Relaxed surfaces of PrPd2Cu3 (Imm2)

Miller indices refer to the conventional cell with roughly a = 5.0 Å, b = 5.5 Å, c = 7.3 Å. A slab's termination, or an adsorbate's site, needn't be the most stable one. Unless it was free, the lattice is the bulk crystal's, which may come from another functional.

A (101) slab with OH added as an adsorbate (Cu6HOPd4Pr2), relaxed in RPBE with the first 6 atoms held:
14
Lattice="5.2927 0 0 -2.3619 4.7364 0 0 0 22.1564" pbc="T T F"
Pd 2.63 0.029 6.629
Cu 1.462 2.37 6.569
Pd 4.079 2.37 6.629
Pr 5.288 0.003 8.044
Cu 0.278 3.103 8.622
Cu 2.612 1.659 8.956
Pd 1.764 3.916 10.626
Pd 0.318 1.561 10.745
Cu -0.864 3.938 10.714
Pr 2.909 1.626 12.26
Cu -2.028 4.616 12.798
Cu 0.275 3.243 12.88
O 2.148 3.241 13.978
H 2.178 3.315 14.945

A (101) slab with OH added as an adsorbate (Cu6HOPd4Pr2), relaxed in RPBE with the first 6 atoms held:
14
Lattice="5.2927 0 0 -2.3619 4.7364 0 0 0 22.1564" pbc="T T F"
Pd 2.63 0.029 6.629
Cu 1.462 2.37 6.569
Pd 4.079 2.37 6.629
Pr 5.288 0.003 8.044
Cu 0.278 3.103 8.622
Cu 2.612 1.659 8.956
Pd 0.323 1.457 10.671
Cu -0.901 3.824 10.719
Pd 1.762 3.79 10.682
Pr 3.027 1.401 12.318
Cu 0.218 3.125 12.796
Cu -2.032 4.533 12.846
O 4.292 0.572 14.174
H 4.692 0.951 14.97

A (101) slab with OH added as an adsorbate (Cu6HOPd4Pr2), relaxed in RPBE with the first 6 atoms held:
14
Lattice="5.2927 0 0 -2.3619 4.7364 0 0 0 22.1564" pbc="T T F"
Pd 2.63 0.029 6.629
Cu 1.462 2.37 6.569
Pd 4.079 2.37 6.629
Pr 5.288 0.003 8.044
Cu 0.278 3.103 8.622
Cu 2.612 1.659 8.956
Pd 0.297 1.478 10.706
Cu -0.907 3.833 10.673
Pd 1.738 3.805 10.711
Pr 2.949 1.46 12.415
Cu 0.211 3.147 12.824
Cu -2.047 4.548 12.757
O 3.379 1.449 14.554
H 3.61 1.512 15.489
